Relaxed point defects in TiSiO4 (F-43m)

Each is one defect in a periodic cell, named by the atoms that it adds and removes. Nearby atoms may have rearranged, and its site needn't be the most stable one. Unless it was free, the lattice is the bulk crystal's, which may come from another functional.

Pd in place of one Ti atom (O80PdSi20Ti19, charge +1, atomic moments summing to 0.9 μB), loosely relaxed in r2SCAN:
120
Lattice="-3.9448 7.8897 11.8345 11.8345 7.8897 3.9448 -11.8345 7.8897 -3.9448" pbc="T T T"
O -10.56 8.275 -2.593
Si -5.824 5.834 -1.861
Si -9.801 9.593 -1.918
O -4.862 4.757 -1.109
O -10.85 10.482 -1.064
O -8.701 8.885 -0.971
O -2.744 2.625 -0.903
O -2.848 10.954 -0.945
O -6.709 6.656 -0.775
Ti -3.829 3.785 0.017
Ti 0.001 7.913 0.002
Ti -3.912 12.026 0.037
Ti -7.706 7.85 0.152
O -2.805 4.916 0.979
O 1.079 8.982 0.985
O 2.849 10.959 0.95
O -2.878 13.22 0.983
O -0.979 6.846 1.082
O -6.655 8.989 1.076
O -12.886 10.784 1.086
O -4.885 10.988 1.149
O -1.34 15.408 1.265
Si 1.97 9.975 1.903
Si -1.896 5.84 1.963
Si -5.767 9.949 2.042
Si -2.021 14.091 2.041
O 4.938 6.902 2.69
O -0.884 13.178 2.733
O -0.943 4.859 2.846
O 2.946 9.091 2.847
O 0.996 10.897 2.824
O -8.809 12.911 2.796
O 6.822 5.044 2.878
O -2.851 6.723 2.931
O -4.78 9.001 2.91
O -6.741 10.8 3.021
O -2.945 14.816 3.144
Ti 3.957 7.934 3.805
Ti 0.02 12.024 3.837
Ti 0.047 3.791 3.911
Ti -3.812 7.879 3.942
Ti -7.886 11.859 3.945
Ti -4.075 15.851 4.135
O 2.921 6.822 4.78
O 1.158 4.836 4.88
O -2.709 8.909 4.937
O 5.041 8.89 4.891
O -9.035 10.81 4.873
O -1.118 11.045 4.853
O 1.113 12.985 4.903
O -4.908 6.907 5.002
O 6.942 10.728 5.071
O -6.959 12.91 5.091
O -3.155 17.05 5.125
O -5.009 14.716 5.181
O 3.017 14.825 5.18
Si 2.049 5.873 5.764
Si -1.874 9.978 5.823
Si -13.748 14.089 5.844
Si 5.882 9.825 5.913
Si 1.969 13.866 5.971
Si -2.068 17.87 6.015
Si -5.983 13.762 6.069
O 1.082 6.834 6.65
O -0.783 9.16 6.71
O 4.879 10.796 6.739
O -2.889 10.779 6.811
O 0.961 14.797 6.831
O -12.892 13.225 6.905
O -8.979 16.78 6.941
O -1.235 16.801 6.905
O 6.686 8.874 6.959
O -5.099 12.721 6.956
O 2.797 12.875 6.951
O -6.853 14.715 7.05
O -2.825 18.937 6.986
Ti 0.136 7.957 7.697
Ti -3.987 11.679 7.926
Ti 3.943 11.833 7.888
Pd -15.766 15.775 7.885
Ti -0.131 15.77 7.896
Ti -7.896 15.822 8.026
Ti -3.963 19.915 8.001
O -0.996 6.913 8.675
O 1.199 8.867 8.829
O 5.092 12.871 8.828
O -1.09 14.617 8.912
O 0.844 16.89 8.926
O -4.93 10.48 8.952
O 3.003 10.792 9.031
O -2.996 12.75 8.986
O -10.76 12.93 8.955
O -6.889 16.979 8.988
O -4.943 18.79 9.013
O -8.872 14.782 9.138
O -3.061 21.068 9.112
Si -5.977 9.595 9.809
Si 5.92 13.862 9.807
Si 1.828 17.841 9.794
Si 2.007 9.823 9.867
Si -2.045 13.729 9.875
Si -5.913 17.863 9.933
O -2.584 7.522 10.571
O 4.874 14.821 10.601
O 0.95 10.726 10.713
O 0.942 18.875 10.688
O -2.964 14.73 10.759
O -5.02 16.869 10.849
O 2.72 16.886 10.761
O -1.137 12.803 10.857
O 6.78 12.983 10.875
Ti 3.763 15.737 11.681
Ti -0.115 11.672 11.821
Ti -0.03 19.916 11.798
O 2.763 14.539 12.598
O -1.206 10.508 12.73
O 4.76 16.763 12.812
O 0.914 12.645 12.952
Si 1.883 13.723 13.693
O 6.603 16.16 14.438

Fe in place of one Ti atom (FeO32Si8Ti7, atomic moments summing to 3.8 μB), loosely relaxed in r2SCAN:
48
Lattice="-7.8897 0 7.8897 0 7.8897 7.8897 -7.8897 7.8897 0" pbc="T T T"
Ti -3.982 7.777 3.915
Ti -3.974 0.103 3.984
Ti -7.894 11.874 4.012
O -6.887 4.92 5.024
O -4.961 6.735 5.014
O -10.857 9.049 5.042
O -8.966 10.898 5.08
Si -5.942 5.855 5.953
Si -9.886 9.927 5.992
O -6.865 6.841 6.845
O -5.053 4.919 6.931
O -8.935 8.938 6.853
O -10.786 10.823 6.998
Ti -7.897 7.89 7.889
Ti -11.863 11.851 8.01
O -10.705 4.885 8.834
O -4.959 10.771 8.831
O -9.111 14.968 8.819
O -8.939 6.848 8.928
O -6.857 8.932 8.931
O -14.834 8.981 8.931
O -10.84 12.978 8.991
O -12.885 10.786 9.061
Si -9.86 5.857 9.818
Si -5.919 9.912 9.816
Si -9.877 13.969 9.85
Si -13.867 9.822 9.927
O -10.882 6.735 10.715
O -6.853 10.921 10.677
O -8.857 13.061 10.736
O -8.914 4.968 10.786
O -12.976 8.807 10.82
O -5.014 9.027 10.823
O -14.757 10.76 10.913
O -10.793 14.852 10.854
Ti -7.917 11.888 11.759
O -8.962 10.754 12.724
O -10.789 8.842 12.778
O -14.788 12.971 12.943
O -12.902 14.819 12.898
Si -9.784 9.73 13.686
Si -13.75 13.825 13.856
O -8.695 8.746 14.403
O -12.734 12.787 14.594
O -10.652 10.594 14.754
O -14.532 14.699 14.984
Fe -7.871 7.895 15.74
Ti -11.734 11.728 15.678

Fe in place of one Ti atom (FeO32Si8Ti7, charge -4), loosely relaxed in r2SCAN:
48
Lattice="-7.8897 0 7.8897 0 7.8897 7.8897 -7.8897 7.8897 0" pbc="T T T"
Fe -7.856 7.676 0.187
Ti -0.065 3.933 3.951
Ti -7.82 3.872 4.095
O -5.115 7.044 4.86
O -11.135 9.081 4.876
O -9.018 10.668 4.907
O -6.765 4.981 5.115
Si -10.072 9.85 5.821
Si -5.878 6.08 5.906
O -9.268 8.765 6.719
O -6.863 6.982 6.819
O -10.845 10.879 6.803
O -4.793 5.342 6.854
Ti -8.023 7.981 7.824
Ti -3.849 4.158 7.904
O -14.691 9.192 8.543
O -7.06 9.271 8.71
O -10.678 4.966 8.798
O -4.875 10.741 8.899
O -12.91 11.116 8.919
O -8.876 6.892 9.024
O -10.546 12.934 8.973
Si -13.898 10.008 9.624
O -8.67 14.776 9.619
Si -5.981 9.915 9.737
Si -9.907 5.937 9.837
Si -9.786 13.792 10.144
O -10.965 6.876 10.615
O -5.264 8.728 10.579
O -12.924 9.118 10.604
O -14.849 10.885 10.642
O -6.768 10.906 10.745
O -9.065 5.061 10.905
O -10.957 14.615 10.934
O -9.158 12.703 11.191
Ti -11.906 8.047 11.669
Ti -4.204 7.838 11.8
O -10.746 8.986 12.718
O -13.092 14.72 12.915
O -8.654 10.55 13.023
O -14.825 12.773 13.012
Si -9.648 9.523 13.821
Si -13.81 13.668 13.947
O -12.645 12.61 14.442
O -8.842 8.331 14.46
O -10.512 10.465 14.86
O -14.486 14.394 15.166
Ti -11.641 11.669 15.653

Fe in place of one Ti atom (FeO32Si8Ti7, charge +1, atomic moments summing to 4.7 μB), loosely relaxed in r2SCAN:
48
Lattice="-7.8897 0 7.8897 0 7.8897 7.8897 -7.8897 7.8897 0" pbc="T T T"
Ti -3.947 7.704 3.94
Ti -3.972 0.113 3.979
Ti -7.872 11.886 4.047
O -6.924 4.908 4.994
O -4.951 6.67 5.021
O -10.833 9.052 5.02
O -8.962 10.912 5.097
Si -5.972 5.815 5.943
Si -9.88 9.923 5.997
O -6.882 6.826 6.821
O -5.123 4.854 6.936
O -8.935 8.941 6.862
O -10.809 10.81 6.986
Fe -7.898 0.117 7.864
Ti -7.896 7.879 7.882
Ti -11.895 11.828 7.997
O -10.655 4.834 8.827
O -4.943 10.752 8.821
O -9.172 15.003 8.764
O -8.933 6.837 8.929
O -6.838 8.909 8.919
O -10.871 12.992 8.948
O -14.852 8.97 9.06
O -12.877 10.746 9.081
Si -9.827 5.817 9.813
Si -5.911 9.9 9.802
Si -9.898 13.972 9.804
Si -13.821 9.808 10.01
O -6.853 10.915 10.647
O -8.842 13.075 10.649
O -10.868 6.66 10.724
O -8.856 4.94 10.77
O -5.01 9.027 10.825
O -10.803 14.844 10.832
O -12.916 8.778 10.86
O -14.678 10.757 11.01
Ti -7.931 11.898 11.695
O -9.021 10.764 12.63
O -10.721 8.729 12.818
O -12.904 14.851 12.928
O -14.799 13.013 12.987
Si -9.804 9.767 13.646
Si -13.764 13.874 13.896
O -8.623 8.942 14.444
O -10.723 10.635 14.656
O -12.766 12.862 14.676
O -14.58 14.774 14.982
Ti -11.746 11.742 15.673

Y in place of one Ti atom (O32Si8Ti7Y, charge -1), loosely relaxed in r2SCAN:
48
Lattice="-7.8897 0 7.8897 0 7.8897 7.8897 -7.8897 7.8897 0" pbc="T T T"
Ti -3.733 0.018 3.749
O -10.602 8.983 4.805
O -4.92 6.767 4.87
O -6.87 4.964 5.019
O -8.825 10.941 5.049
Si -5.869 5.916 5.871
Si -9.797 9.921 5.856
O -6.752 6.948 6.762
O -8.889 8.975 6.817
O -10.843 10.746 6.786
O -4.956 5.011 6.859
Ti -7.821 7.933 7.828
Ti -11.946 11.698 7.882
Y -0.172 7.863 8.03
O -13.125 10.647 8.749
O -10.681 4.94 8.833
O -8.833 6.829 8.832
O -6.814 8.972 8.903
O -5.069 10.959 8.883
O -8.773 13.932 8.85
O -11.01 12.539 9.163
O -15.173 9.119 9.525
Si -9.757 5.883 9.775
Si -5.867 9.912 9.832
Si -9.855 13.442 9.893
Si -13.899 9.92 9.999
O -4.808 8.97 10.624
O -10.596 14.716 10.619
O -8.794 4.967 10.703
O -10.696 6.821 10.705
O -12.817 8.908 10.694
O -6.809 10.705 10.892
O -14.336 11.069 11.083
O -9.163 12.525 11.062
Ti -11.792 7.86 11.72
Ti -15.637 11.998 11.917
Ti -7.897 11.662 11.998
O -10.835 9.009 12.701
O -12.624 14.716 12.658
O -14.781 13.197 12.942
O -8.791 10.606 13.156
Si -13.713 14.15 13.741
Si -10.08 9.875 13.864
O -11.103 11.034 14.402
O -14.456 15.336 14.474
O -12.919 13.204 14.819
O -9.651 8.931 15.053
Ti -11.919 11.993 15.689

Y in place of one Ti atom (O32Si8Ti7Y, charge +1, atomic moments summing to 1.7 μB), loosely relaxed in r2SCAN:
48
Lattice="-7.8897 0 7.8897 0 7.8897 7.8897 -7.8897 7.8897 0" pbc="T T T"
Ti -7.874 11.87 4.002
Ti -11.95 7.915 4.255
O -5.162 6.896 4.746
O -8.909 10.744 4.949
O -6.887 4.903 5.012
O -10.872 8.995 5.207
Si -5.951 5.964 5.813
Si -9.825 9.937 6.017
O -4.892 5.137 6.725
O -6.875 6.886 6.769
O -10.65 11.008 6.913
O -8.892 9.027 6.969
Ti -3.841 4.21 7.853
Ti -7.863 7.875 7.907
Ti -3.732 11.544 7.928
O -6.928 1.786 8.532
O -10.597 4.752 8.922
O -8.912 6.793 8.896
O -10.786 13.216 8.913
O -6.768 8.81 9
O -4.792 10.571 9.018
O -12.7 11.101 9.011
O -9.074 15.136 9.468
Si -13.796 10.121 9.69
Si -9.84 5.861 9.839
Si -5.877 9.78 9.932
Si -9.966 13.963 10.096
O -13.088 8.82 10.352
O -10.922 6.788 10.615
O -6.833 10.859 10.681
O -14.649 10.929 10.811
O -9.002 12.897 10.843
O -8.903 5.09 10.922
O -5.103 8.902 11.058
O -10.993 14.625 11.161
Ti -12.046 7.886 11.51
Ti -7.892 11.82 11.779
O -11.152 9.144 12.454
O -9.002 10.701 12.681
O -14.662 12.776 13.004
O -12.929 14.755 13.253
Si -9.997 9.672 13.457
O -9.118 8.449 14.006
Si -13.691 13.555 14.046
O -10.639 10.444 14.743
O -12.611 12.519 14.668
O -14.566 14.211 15.214
Y -7.945 7.935 15.713

Y in place of one Ti atom (O32Si8Ti7Y, atomic moments summing to 0.9 μB), loosely relaxed in r2SCAN:
48
Lattice="-7.8897 0 7.8897 0 7.8897 7.8897 -7.8897 7.8897 0" pbc="T T T"
Ti -11.955 7.902 4.253
O -5.162 6.889 4.747
O -8.901 10.738 4.943
O -6.893 4.898 5.016
O -10.873 8.991 5.206
Si -5.951 5.954 5.813
Si -9.826 9.939 6.009
O -4.894 5.134 6.734
O -6.872 6.887 6.768
O -10.643 11.009 6.911
O -8.893 9.025 6.966
Ti -3.835 4.207 7.87
Ti -7.861 7.877 7.906
Ti -3.737 11.543 7.904
O -6.904 1.768 8.505
O -10.6 4.755 8.913
O -8.911 6.793 8.894
O -10.768 13.226 8.9
O -6.771 8.812 9
O -4.796 10.573 9.011
O -12.681 11.108 9.031
O -9.081 15.166 9.486
Si -13.804 10.12 9.67
Si -9.842 5.857 9.837
Si -5.877 9.79 9.933
Si -9.956 13.979 10.093
O -13.082 8.831 10.362
O -10.922 6.791 10.609
O -6.84 10.862 10.678
O -14.641 10.931 10.808
O -9.001 12.898 10.839
O -8.902 5.088 10.918
O -5.104 8.903 11.054
O -11.006 14.611 11.163
Ti -12.043 7.893 11.515
Ti -7.916 11.81 11.783
Ti -15.744 11.866 11.885
O -11.138 9.132 12.464
O -9.008 10.703 12.689
O -14.67 12.785 13.004
O -12.944 14.766 13.256
Si -9.975 9.654 13.479
O -9.115 8.421 14.01
Si -13.708 13.567 14.057
O -10.645 10.441 14.747
O -12.614 12.528 14.658
O -14.577 14.211 15.229
Y -7.96 7.949 15.713
